Relaxed structures from a DFT study of O at the (20-21)[1-210] symmetric tilt grain boundary in hcp Ru

They can include metastable forms and reference structures, such as a clean host or a free molecule. Learned potentials proposed many of the starting structures, and made any amorphous part.

A periodic cell (ORu132), relaxed in r2SCAN with the first 18 atoms held:
133
Lattice="8.1123 0 0 -4.0562 8.8405 0 0 0 25.0707" pbc="T T T"
Ru 1.352 1.648 0
Ru 4.056 1.648 0
Ru 6.76 1.648 0
Ru -1.352 8.221 0
Ru 1.352 8.221 0
Ru 4.056 8.221 0
Ru -1.352 4.112 1.175
Ru 1.352 4.112 1.175
Ru 4.056 4.112 1.175
Ru -2.704 6.351 1.331
Ru 0 6.351 1.331
Ru 2.704 6.351 1.331
Ru -2.704 6.351 23.74
Ru 0 6.351 23.74
Ru 2.704 6.351 23.74
Ru -1.352 4.112 23.895
Ru 1.352 4.112 23.895
Ru 4.056 4.112 23.895
Ru 1.349 0.002 2.2
Ru 4.053 0.002 2.2
Ru 6.758 0.002 2.2
Ru 0 2.246 2.36
Ru 2.703 2.246 2.36
Ru 5.408 2.244 2.358
Ru -0.001 4.712 3.38
Ru 2.703 4.712 3.38
Ru 5.407 4.713 3.379
Ru -1.354 6.993 3.511
Ru 1.351 6.992 3.512
Ru 4.056 6.994 3.511
Ru -0.003 0.613 4.471
Ru 2.701 0.613 4.47
Ru 5.405 0.611 4.469
Ru 1.352 2.861 4.65
Ru 4.055 2.862 4.647
Ru 6.761 2.863 4.648
Ru 1.348 5.348 5.605
Ru -1.355 5.351 5.601
Ru 4.051 5.351 5.601
Ru -2.704 7.612 5.791
Ru 0 7.609 5.79
Ru 2.705 7.608 5.79
Ru 1.348 1.229 6.717
Ru 4.056 1.229 6.709
Ru 6.753 1.228 6.71
Ru -0.004 3.485 6.898
Ru 2.709 3.485 6.899
Ru 5.409 3.483 6.879
Ru -2.708 5.977 7.852
Ru -0.005 5.976 7.852
Ru 2.703 5.976 7.852
Ru -1.351 8.231 8.036
Ru 1.351 8.222 8.031
Ru 4.054 8.231 8.036
Ru -0.002 1.849 8.999
Ru 2.699 1.849 8.999
Ru 5.404 1.838 8.989
Ru -1.359 4.126 9.134
Ru 1.35 4.135 9.115
Ru 4.059 4.127 9.135
Ru -1.361 6.607 10.133
Ru 1.349 6.611 10.134
Ru 4.06 6.608 10.131
Ru -2.705 8.834 10.314
Ru -0.001 8.829 10.319
Ru 2.704 8.828 10.32
Ru 1.346 2.422 11.13
Ru 4.068 2.47 11.195
Ru 6.735 2.47 11.196
Ru 5.406 4.73 11.334
Ru -0.1 4.759 11.272
Ru 2.799 4.76 11.271
Ru -0.017 0.601 12.536
Ru 2.717 0.601 12.536
Ru 5.406 0.594 12.536
O 1.351 4.013 12.536
Ru -2.709 7.182 12.534
Ru -0.012 7.155 12.534
Ru 2.705 7.155 12.534
Ru 5.407 4.732 13.738
Ru -0.099 4.761 13.801
Ru 2.802 4.761 13.8
Ru 1.348 2.421 13.94
Ru 4.071 2.471 13.874
Ru 6.738 2.47 13.874
Ru 2.703 8.828 14.75
Ru -2.705 8.834 14.757
Ru -0.002 8.829 14.751
Ru -1.361 6.608 14.94
Ru 1.35 6.612 14.937
Ru 4.061 6.609 14.939
Ru -1.358 4.125 15.937
Ru 4.06 4.126 15.937
Ru 1.351 4.135 15.955
Ru -0.001 1.848 16.071
Ru 2.7 1.848 16.07
Ru 5.406 1.837 16.081
Ru -1.351 8.232 17.036
Ru 1.352 8.223 17.04
Ru 4.054 8.231 17.036
Ru -2.707 5.977 17.219
Ru -0.004 5.977 17.218
Ru 2.703 5.977 17.218
Ru -0.004 3.486 18.172
Ru 2.709 3.486 18.172
Ru 5.409 3.483 18.192
Ru 1.35 1.229 18.353
Ru 4.057 1.228 18.361
Ru 6.754 1.229 18.361
Ru -2.704 7.613 19.28
Ru 0 7.609 19.281
Ru 2.705 7.609 19.281
Ru 1.349 5.348 19.465
Ru -1.354 5.351 19.469
Ru 4.052 5.351 19.47
Ru 1.352 2.861 20.421
Ru 4.055 2.863 20.424
Ru 6.761 2.862 20.423
Ru -0.002 0.613 20.6
Ru 2.703 0.613 20.6
Ru 5.407 0.611 20.6
Ru -1.354 6.994 21.56
Ru 1.351 6.994 21.559
Ru 4.056 6.995 21.56
Ru -0.001 4.713 21.69
Ru 2.703 4.713 21.69
Ru 5.407 4.714 21.691
Ru 0 2.246 22.711
Ru 2.704 2.246 22.71
Ru 5.408 2.245 22.712
Ru 1.35 0.003 22.871
Ru 4.054 0.003 22.871
Ru 6.758 0.002 22.871

A periodic cell (ORu131), relaxed in r2SCAN with the first 18 atoms held:
132
Lattice="8.1123 0 0 -4.0562 8.8405 0 0 0 25.0707" pbc="T T T"
Ru 1.352 1.648 0
Ru 4.056 1.648 0
Ru 6.76 1.648 0
Ru -1.352 8.221 0
Ru 1.352 8.221 0
Ru 4.056 8.221 0
Ru -1.352 4.112 1.175
Ru 1.352 4.112 1.175
Ru 4.056 4.112 1.175
Ru -2.704 6.351 1.331
Ru 0 6.351 1.331
Ru 2.704 6.351 1.331
Ru -2.704 6.351 23.74
Ru 0 6.351 23.74
Ru 2.704 6.351 23.74
Ru -1.352 4.112 23.895
Ru 1.352 4.112 23.895
Ru 4.056 4.112 23.895
Ru 1.348 0.004 2.208
Ru 4.053 0.004 2.206
Ru 6.759 0.004 2.208
Ru 0 2.249 2.372
Ru 2.703 2.248 2.374
Ru 5.409 2.248 2.374
Ru -0.001 4.715 3.394
Ru 2.704 4.714 3.396
Ru 5.406 4.715 3.396
Ru -1.352 6.995 3.525
Ru 1.351 6.995 3.525
Ru 4.056 6.994 3.524
Ru -0.003 0.612 4.49
Ru 2.703 0.613 4.493
Ru 5.404 0.613 4.492
Ru 1.355 2.862 4.668
Ru 4.057 2.865 4.667
Ru 6.758 2.862 4.668
Ru 4.052 5.349 5.621
Ru -1.353 5.354 5.625
Ru 1.346 5.355 5.624
Ru -2.702 7.609 5.814
Ru 0.001 7.614 5.813
Ru 2.703 7.61 5.814
Ru 1.349 1.224 6.741
Ru 4.053 1.238 6.743
Ru 6.756 1.224 6.743
Ru 0.001 3.484 6.925
Ru 2.692 3.494 6.944
Ru 5.421 3.495 6.944
Ru -2.7 5.983 7.895
Ru -0.002 5.96 7.884
Ru 2.695 5.983 7.894
Ru -1.353 8.218 8.078
Ru 1.352 8.218 8.078
Ru 4.057 8.239 8.056
Ru -0.003 1.85 9.028
Ru 2.699 1.851 9.029
Ru 5.408 1.851 9.028
Ru -1.355 4.112 9.146
Ru 1.353 4.112 9.145
Ru 4.055 4.128 9.138
Ru -1.377 6.562 10.196
Ru 1.371 6.563 10.197
Ru 4.052 6.594 10.163
Ru 4.056 0.022 10.331
Ru -2.698 8.839 10.34
Ru 2.696 8.837 10.34
Ru 1.305 2.534 11.241
Ru 4.052 2.478 11.205
Ru 6.798 2.533 11.241
Ru 2.757 4.706 11.374
Ru 5.352 4.706 11.373
O -0.003 5.706 11.441
Ru -0.001 0.616 12.538
Ru 2.681 0.641 12.537
Ru 5.426 0.642 12.537
Ru -2.729 7.193 12.551
Ru 2.72 7.195 12.55
Ru -0.003 7.293 12.62
Ru -0.001 4.557 13.212
Ru 2.723 4.721 13.709
Ru 5.386 4.72 13.709
Ru 1.351 2.468 13.861
Ru 4.053 2.477 13.87
Ru 6.757 2.469 13.861
Ru -2.701 8.821 14.749
Ru 2.697 8.819 14.748
Ru 4.055 0.006 14.768
Ru -1.335 6.577 14.85
Ru 1.33 6.577 14.851
Ru 4.053 6.576 14.907
Ru -1.331 4.135 15.873
Ru 1.329 4.133 15.874
Ru 4.054 4.117 15.916
Ru -0.002 1.848 16.055
Ru 2.698 1.851 16.055
Ru 5.412 1.851 16.054
Ru -1.354 8.214 16.997
Ru 1.352 8.216 16.997
Ru 4.056 8.209 17.013
Ru -2.7 5.964 17.181
Ru -0.002 5.966 17.176
Ru 2.695 5.965 17.182
Ru 0 3.485 18.14
Ru 2.693 3.491 18.129
Ru 5.419 3.491 18.13
Ru 1.349 1.224 18.331
Ru 4.054 1.225 18.331
Ru 6.758 1.223 18.33
Ru -2.703 7.605 19.259
Ru 0 7.605 19.258
Ru 2.703 7.606 19.26
Ru -1.353 5.347 19.444
Ru 1.347 5.348 19.445
Ru 4.053 5.346 19.44
Ru 1.353 2.86 20.399
Ru 4.056 2.86 20.401
Ru 6.76 2.86 20.399
Ru -0.001 0.608 20.581
Ru 2.703 0.609 20.579
Ru 5.405 0.61 20.58
Ru -1.352 6.992 21.547
Ru 1.351 6.992 21.547
Ru 4.056 6.991 21.545
Ru -0.001 4.712 21.677
Ru 2.704 4.711 21.675
Ru 5.407 4.712 21.674
Ru -0.001 2.246 22.699
Ru 2.703 2.247 22.695
Ru 5.409 2.247 22.696
Ru 1.349 0.002 22.863
Ru 4.054 0.002 22.863
Ru 6.759 0.001 22.863

A periodic cell (ORu132), relaxed in r2SCAN with the first 18 atoms held:
133
Lattice="8.1123 0 0 -4.0562 8.8405 0 0 0 25.0707" pbc="T T T"
Ru 1.352 1.648 0
Ru 4.056 1.648 0
Ru 6.76 1.648 0
Ru -1.352 8.221 0
Ru 1.352 8.221 0
Ru 4.056 8.221 0
Ru -1.352 4.112 1.175
Ru 1.352 4.112 1.175
Ru 4.056 4.112 1.175
Ru -2.704 6.351 1.331
Ru 0 6.351 1.331
Ru 2.704 6.351 1.331
Ru -2.704 6.351 23.74
Ru 0 6.351 23.74
Ru 2.704 6.351 23.74
Ru -1.352 4.112 23.895
Ru 1.352 4.112 23.895
Ru 4.056 4.112 23.895
Ru 1.348 0.004 2.2
Ru 4.053 0.003 2.199
Ru 6.758 0.003 2.2
Ru 0 2.247 2.362
Ru 2.703 2.247 2.361
Ru 5.409 2.246 2.361
Ru -0.001 4.713 3.382
Ru 2.703 4.713 3.381
Ru 5.406 4.713 3.381
Ru -1.354 6.994 3.512
Ru 1.352 6.994 3.512
Ru 4.055 6.995 3.511
Ru -0.003 0.612 4.473
Ru 2.702 0.614 4.472
Ru 5.404 0.614 4.472
Ru 4.056 2.863 4.645
Ru 1.352 2.863 4.652
Ru 6.76 2.863 4.652
Ru -1.356 5.351 5.605
Ru 1.349 5.351 5.605
Ru 4.052 5.35 5.601
Ru -2.704 7.611 5.793
Ru 0 7.609 5.787
Ru 2.705 7.611 5.792
Ru 1.347 1.232 6.719
Ru 4.052 1.229 6.701
Ru 6.758 1.232 6.719
Ru 0.001 3.486 6.901
Ru 2.706 3.487 6.902
Ru 5.407 3.488 6.902
Ru -2.709 5.977 7.858
Ru -0.004 5.971 7.851
Ru 2.702 5.977 7.857
Ru -1.349 8.229 8.03
Ru 1.349 8.229 8.03
Ru 4.056 8.228 8.04
Ru -0.004 1.84 8.989
Ru 2.703 1.85 8.999
Ru 5.402 1.849 9
Ru -1.36 4.133 9.129
Ru 1.355 4.133 9.13
Ru 4.054 4.126 9.133
Ru -1.378 6.606 10.117
Ru 1.372 6.607 10.116
Ru 4.053 6.597 10.158
Ru -2.702 8.83 10.306
Ru -0.002 8.823 10.322
Ru 2.701 8.829 10.306
Ru 1.387 2.437 11.18
Ru 6.713 2.436 11.179
Ru 4.05 2.48 11.193
Ru 2.713 4.734 11.346
Ru 5.395 4.734 11.346
Ru -0.002 4.856 11.276
Ru -0.001 0.54 12.536
Ru 2.717 0.582 12.536
Ru 5.39 0.581 12.536
O -0.005 3.266 12.533
Ru -2.709 7.171 12.534
Ru -0.005 7.167 12.535
Ru 2.699 7.172 12.535
Ru 2.714 4.734 13.725
Ru 5.396 4.734 13.726
Ru -0.001 4.855 13.795
Ru 1.389 2.436 13.892
Ru 6.714 2.437 13.89
Ru 4.052 2.48 13.877
Ru -0.001 8.822 14.749
Ru -2.703 8.829 14.765
Ru 2.7 8.828 14.764
Ru 4.054 6.596 14.913
Ru -1.377 6.606 14.954
Ru 1.373 6.606 14.954
Ru -1.359 4.132 15.941
Ru 1.356 4.132 15.941
Ru 4.054 4.125 15.939
Ru -0.003 1.84 16.081
Ru 2.704 1.849 16.07
Ru 5.404 1.849 16.07
Ru -1.35 8.228 17.041
Ru 1.348 8.228 17.041
Ru 4.055 8.228 17.031
Ru -2.709 5.976 17.213
Ru -0.003 5.971 17.219
Ru 2.703 5.977 17.213
Ru 0 3.485 18.169
Ru 2.706 3.487 18.169
Ru 5.406 3.487 18.169
Ru 1.348 1.231 18.351
Ru 4.053 1.228 18.369
Ru 6.758 1.231 18.351
Ru -2.705 7.611 19.279
Ru 0 7.609 19.284
Ru 2.704 7.61 19.279
Ru 4.053 5.349 19.47
Ru -1.356 5.351 19.465
Ru 1.349 5.35 19.465
Ru 1.352 2.863 20.419
Ru 4.056 2.862 20.426
Ru 6.76 2.862 20.419
Ru -0.002 0.612 20.597
Ru 2.703 0.614 20.598
Ru 5.406 0.614 20.598
Ru -1.354 6.994 21.559
Ru 1.351 6.995 21.559
Ru 4.055 6.995 21.56
Ru -0.001 4.713 21.688
Ru 2.704 4.714 21.689
Ru 5.406 4.713 21.689
Ru -0.001 2.246 22.709
Ru 2.703 2.246 22.709
Ru 5.409 2.246 22.71
Ru 1.349 0.004 22.871
Ru 4.054 0.003 22.871
Ru 6.759 0.003 22.871

A periodic cell (ORu132), relaxed in r2SCAN with the first 18 atoms held:
133
Lattice="8.1123 0 0 -4.0562 8.8405 0 0 0 25.0707" pbc="T T T"
Ru 1.352 1.648 0
Ru 4.056 1.648 0
Ru 6.76 1.648 0
Ru -1.352 8.221 0
Ru 1.352 8.221 0
Ru 4.056 8.221 0
Ru -1.352 4.112 1.175
Ru 1.352 4.112 1.175
Ru 4.056 4.112 1.175
Ru -2.704 6.351 1.331
Ru 0 6.351 1.331
Ru 2.704 6.351 1.331
Ru -2.704 6.351 23.74
Ru 0 6.351 23.74
Ru 2.704 6.351 23.74
Ru -1.352 4.112 23.895
Ru 1.352 4.112 23.895
Ru 4.056 4.112 23.895
Ru 1.349 0.004 2.197
Ru 4.053 0.003 2.198
Ru 6.758 0.003 2.198
Ru 0.001 2.246 2.359
Ru 2.703 2.246 2.36
Ru 5.408 2.245 2.358
Ru -0.001 4.712 3.377
Ru 2.704 4.712 3.377
Ru 5.407 4.713 3.377
Ru -1.354 6.995 3.505
Ru 1.351 6.993 3.508
Ru 4.057 6.995 3.506
Ru -0.002 0.612 4.469
Ru 2.701 0.612 4.47
Ru 5.405 0.613 4.469
Ru 1.352 2.862 4.649
Ru 4.057 2.86 4.643
Ru 6.76 2.86 4.644
Ru -1.362 5.346 5.586
Ru 1.348 5.348 5.594
Ru 4.059 5.346 5.587
Ru -2.704 7.606 5.79
Ru -0.002 7.61 5.782
Ru 2.707 7.61 5.782
Ru 1.348 1.232 6.718
Ru 4.045 1.234 6.707
Ru 6.764 1.235 6.708
Ru -0.004 3.488 6.897
Ru 2.709 3.487 6.898
Ru 5.409 3.485 6.9
Ru -0.005 5.964 7.84
Ru 2.703 5.965 7.84
Ru -2.707 5.971 7.856
Ru -1.356 8.233 8.03
Ru 4.059 8.234 8.03
Ru 1.351 8.25 7.995
Ru -0.011 1.83 9.006
Ru 2.707 1.831 9.005
Ru 5.405 1.842 9.009
Ru -1.357 4.114 9.138
Ru 1.351 4.087 9.111
Ru 4.057 4.114 9.138
Ru 1.348 6.594 9.905
Ru -1.388 6.59 10.125
Ru 4.084 6.591 10.126
Ru -2.705 8.835 10.32
Ru -0.002 8.831 10.321
Ru 2.703 8.831 10.322
Ru 1.347 2.489 11.188
Ru 4.055 2.479 11.212
Ru 6.75 2.478 11.212
Ru 5.405 4.729 11.348
Ru -0.046 4.698 11.361
Ru 2.746 4.698 11.36
O 1.347 6.312 11.821
Ru 0.004 0.645 12.544
Ru 2.695 0.645 12.544
Ru -2.709 7.193 12.473
Ru 5.404 0.615 12.556
Ru -0.136 7.21 12.728
Ru 2.829 7.212 12.729
Ru 5.407 4.737 13.727
Ru -0.029 4.704 13.775
Ru 2.729 4.703 13.774
Ru 1.348 2.489 13.875
Ru 4.06 2.48 13.88
Ru 6.748 2.48 13.881
Ru 1.35 0.011 14.767
Ru -0.01 8.835 14.778
Ru 2.711 8.835 14.778
Ru -1.36 6.588 14.979
Ru 1.35 6.593 14.954
Ru 4.058 6.588 14.977
Ru -1.359 4.122 15.949
Ru 1.35 4.127 15.948
Ru 4.059 4.122 15.948
Ru 0 1.847 16.076
Ru 2.7 1.848 16.077
Ru 5.405 1.857 16.085
Ru 1.35 8.234 17.042
Ru -1.357 8.232 17.052
Ru 4.059 8.232 17.051
Ru -2.707 5.971 17.237
Ru -0.009 5.976 17.222
Ru 2.707 5.977 17.223
Ru -0.001 3.488 18.177
Ru 2.705 3.488 18.176
Ru 5.409 3.487 18.182
Ru 1.349 1.234 18.36
Ru 4.054 1.232 18.359
Ru 6.756 1.231 18.359
Ru -2.705 7.615 19.291
Ru 0 7.612 19.286
Ru 2.704 7.612 19.287
Ru -1.354 5.352 19.476
Ru 1.349 5.352 19.475
Ru 4.051 5.352 19.477
Ru 1.352 2.863 20.425
Ru 4.056 2.862 20.426
Ru 6.761 2.861 20.426
Ru -0.001 0.615 20.604
Ru 2.702 0.614 20.604
Ru 5.407 0.613 20.603
Ru -1.353 6.995 21.564
Ru 1.351 6.995 21.564
Ru 4.055 6.995 21.564
Ru -0.001 4.714 21.692
Ru 2.704 4.714 21.692
Ru 5.407 4.713 21.693
Ru -0.001 2.247 22.713
Ru 2.703 2.247 22.713
Ru 5.407 2.246 22.713
Ru 1.35 0.004 22.873
Ru 4.054 0.004 22.873
Ru 6.758 0.004 22.874

A periodic cell (ORu132), relaxed in r2SCAN with the first 18 atoms held:
133
Lattice="8.1123 0 0 -4.0562 8.8405 0 0 0 25.0707" pbc="T T T"
Ru 1.352 1.648 0
Ru 4.056 1.648 0
Ru 6.76 1.648 0
Ru -1.352 8.221 0
Ru 1.352 8.221 0
Ru 4.056 8.221 0
Ru -1.352 4.112 1.175
Ru 1.352 4.112 1.175
Ru 4.056 4.112 1.175
Ru -2.704 6.351 1.331
Ru 0 6.351 1.331
Ru 2.704 6.351 1.331
Ru -2.704 6.351 23.74
Ru 0 6.351 23.74
Ru 2.704 6.351 23.74
Ru -1.352 4.112 23.895
Ru 1.352 4.112 23.895
Ru 4.056 4.112 23.895
Ru 1.349 0.003 2.2
Ru 4.052 0.003 2.2
Ru 6.758 0.002 2.2
Ru 0 2.246 2.359
Ru 2.703 2.246 2.359
Ru 5.408 2.245 2.359
Ru -0.002 4.712 3.379
Ru 2.703 4.712 3.379
Ru 5.407 4.713 3.378
Ru -1.354 6.993 3.51
Ru 1.351 6.993 3.511
Ru 4.056 6.993 3.51
Ru -0.003 0.613 4.47
Ru 2.701 0.613 4.469
Ru 5.405 0.61 4.47
Ru 1.352 2.863 4.648
Ru 4.056 2.861 4.647
Ru 6.761 2.861 4.647
Ru -1.357 5.349 5.596
Ru 1.348 5.348 5.601
Ru 4.053 5.349 5.596
Ru -2.704 7.611 5.789
Ru -0.001 7.609 5.789
Ru 2.706 7.609 5.789
Ru 1.348 1.231 6.716
Ru 4.052 1.228 6.713
Ru 6.757 1.228 6.713
Ru -0.002 3.486 6.897
Ru 2.707 3.486 6.897
Ru 5.409 3.48 6.879
Ru -2.707 5.974 7.847
Ru -0.002 5.976 7.854
Ru 2.701 5.976 7.855
Ru -1.355 8.232 8.031
Ru 1.352 8.236 8.026
Ru 4.058 8.233 8.032
Ru -0.004 1.844 9.001
Ru 2.702 1.844 9
Ru 5.405 1.847 9
Ru -1.359 4.121 9.127
Ru 1.35 4.113 9.12
Ru 4.06 4.121 9.128
Ru -1.378 6.6 10.121
Ru 1.348 6.624 10.061
Ru 4.076 6.6 10.121
Ru 1.351 0 10.317
Ru -0.003 8.836 10.314
Ru 2.705 8.835 10.314
Ru 1.347 2.473 11.196
Ru 4.051 2.477 11.202
Ru 6.754 2.477 11.202
Ru -0.08 4.716 11.281
Ru 2.779 4.716 11.281
Ru 5.406 4.726 11.332
Ru -0.01 0.614 12.535
Ru 2.709 0.613 12.536
Ru 5.405 0.608 12.536
O 1.351 5.514 12.536
Ru -2.709 7.179 12.534
Ru -0.051 7.174 12.534
Ru 2.746 7.173 12.534
Ru 5.406 4.729 13.74
Ru -0.079 4.718 13.792
Ru 2.78 4.719 13.792
Ru 1.349 2.474 13.873
Ru 4.053 2.478 13.867
Ru 6.756 2.478 13.867
Ru 1.35 0.002 14.754
Ru -0.004 8.837 14.756
Ru 2.705 8.836 14.756
Ru -1.377 6.602 14.951
Ru 1.349 6.626 15.011
Ru 4.077 6.603 14.951
Ru -1.36 4.122 15.943
Ru 4.06 4.12 15.943
Ru 1.35 4.114 15.951
Ru -0.003 1.845 16.069
Ru 2.703 1.845 16.069
Ru 5.406 1.847 16.069
Ru -1.356 8.233 17.04
Ru 1.351 8.237 17.046
Ru 4.057 8.234 17.04
Ru -2.707 5.975 17.224
Ru -0.002 5.977 17.216
Ru 2.701 5.977 17.216
Ru -0.002 3.487 18.174
Ru 2.706 3.487 18.174
Ru 5.409 3.48 18.192
Ru 1.349 1.231 18.354
Ru 4.053 1.229 18.358
Ru 6.758 1.229 18.357
Ru -2.704 7.612 19.282
Ru -0.002 7.61 19.282
Ru 2.706 7.61 19.282
Ru -1.356 5.35 19.474
Ru 1.349 5.349 19.469
Ru 4.054 5.35 19.474
Ru 1.352 2.863 20.422
Ru 4.056 2.861 20.424
Ru 6.761 2.86 20.424
Ru -0.001 0.613 20.601
Ru 2.703 0.613 20.601
Ru 5.406 0.61 20.6
Ru -1.353 6.994 21.562
Ru 1.351 6.994 21.56
Ru 4.055 6.994 21.561
Ru -0.001 4.713 21.691
Ru 2.703 4.713 21.691
Ru 5.407 4.714 21.692
Ru 0 2.246 22.712
Ru 2.703 2.246 22.711
Ru 5.407 2.246 22.712
Ru 1.349 0.003 22.871
Ru 4.054 0.003 22.872
Ru 6.759 0.003 22.87

A periodic cell (ORu132), relaxed in r2SCAN with the first 18 atoms held:
133
Lattice="8.1123 0 0 -4.0562 8.8405 0 0 0 25.0707" pbc="T T T"
Ru 1.352 1.648 0
Ru 4.056 1.648 0
Ru 6.76 1.648 0
Ru -1.352 8.221 0
Ru 1.352 8.221 0
Ru 4.056 8.221 0
Ru -1.352 4.112 1.175
Ru 1.352 4.112 1.175
Ru 4.056 4.112 1.175
Ru -2.704 6.351 1.331
Ru 0 6.351 1.331
Ru 2.704 6.351 1.331
Ru -2.704 6.351 23.74
Ru 0 6.351 23.74
Ru 2.704 6.351 23.74
Ru -1.352 4.112 23.895
Ru 1.352 4.112 23.895
Ru 4.056 4.112 23.895
Ru -2.708 8.834 2.199
Ru -0.003 8.835 2.2
Ru 2.702 8.834 2.2
Ru 0 2.237 2.355
Ru 2.702 2.238 2.358
Ru 5.409 2.237 2.358
Ru -0.001 4.698 3.379
Ru 2.704 4.699 3.38
Ru 5.406 4.699 3.381
Ru -1.353 6.978 3.51
Ru 1.352 6.977 3.51
Ru 4.055 6.979 3.507
Ru -0.003 0.592 4.468
Ru 2.703 0.592 4.47
Ru 5.404 0.593 4.47
Ru 4.056 2.843 4.643
Ru 6.761 2.842 4.649
Ru 1.352 2.841 4.65
Ru -1.357 5.323 5.606
Ru 1.349 5.323 5.606
Ru 4.052 5.32 5.592
Ru -2.707 7.578 5.786
Ru 0 7.584 5.787
Ru 2.706 7.578 5.786
Ru 1.346 1.199 6.712
Ru 4.053 1.202 6.697
Ru 6.759 1.198 6.713
Ru 0 3.458 6.907
Ru 2.699 3.459 6.901
Ru 5.414 3.459 6.901
Ru -2.7 5.928 7.852
Ru -0.003 5.922 7.856
Ru 2.693 5.926 7.852
Ru -1.355 8.183 8.015
Ru 1.354 8.182 8.015
Ru 4.056 8.19 8.036
Ru -0.003 1.795 8.988
Ru 2.711 1.792 8.968
Ru 5.395 1.792 8.968
Ru 4.055 4.087 9.12
Ru -1.359 4.06 9.158
Ru 1.356 4.06 9.156
Ru -1.455 6.591 10.074
Ru 1.448 6.591 10.072
Ru 4.052 6.518 10.187
Ru -2.713 8.772 10.296
Ru -0.001 8.806 10.317
Ru 2.711 8.771 10.297
Ru 1.422 2.321 11.159
Ru 6.68 2.32 11.16
Ru 4.051 2.421 11.199
O -0.002 6.043 11.238
Ru 2.735 4.652 11.358
Ru 5.371 4.652 11.357
Ru -0.004 4.165 11.644
Ru -0.002 0.591 12.54
Ru -2.72 7.174 12.53
Ru 2.71 7.176 12.532
Ru 2.698 0.597 12.567
Ru 5.409 0.596 12.567
Ru -0.004 7.276 12.763
Ru 2.695 4.761 13.731
Ru 5.416 4.761 13.731
Ru 1.34 2.509 13.849
Ru 6.766 2.51 13.848
Ru 4.053 2.514 13.876
Ru -0.001 4.846 13.876
Ru 1.344 0.044 14.765
Ru 6.766 0.043 14.763
Ru 4.055 0.063 14.832
Ru 4.054 6.635 14.926
Ru -1.381 6.665 14.965
Ru 1.377 6.665 14.965
Ru -1.364 4.166 15.936
Ru 1.361 4.163 15.936
Ru 4.055 4.161 15.933
Ru -0.002 1.884 16.067
Ru 2.692 1.898 16.073
Ru 5.416 1.899 16.073
Ru 4.056 8.261 17.04
Ru -1.358 8.264 17.051
Ru 1.356 8.264 17.05
Ru -2.715 6.006 17.226
Ru -0.002 6.009 17.227
Ru 2.71 6.007 17.226
Ru 0 3.519 18.171
Ru 2.707 3.517 18.178
Ru 5.406 3.516 18.178
Ru 1.347 1.262 18.358
Ru 4.053 1.265 18.358
Ru 6.76 1.261 18.358
Ru -2.706 7.636 19.287
Ru 0.001 7.637 19.285
Ru 2.706 7.636 19.287
Ru -1.356 5.375 19.469
Ru 1.349 5.375 19.469
Ru 4.053 5.374 19.476
Ru 1.351 2.883 20.422
Ru 4.056 2.882 20.426
Ru 6.761 2.883 20.422
Ru -0.001 0.632 20.601
Ru 2.702 0.632 20.6
Ru 5.407 0.633 20.6
Ru -1.353 7.009 21.562
Ru 1.351 7.009 21.561
Ru 4.056 7.01 21.565
Ru -0.001 4.727 21.691
Ru 2.704 4.726 21.692
Ru 5.407 4.725 21.692
Ru -0.001 2.254 22.709
Ru 2.703 2.253 22.709
Ru 5.408 2.253 22.709
Ru 1.35 0.011 22.874
Ru 4.054 0.01 22.874
Ru 6.758 0.011 22.874
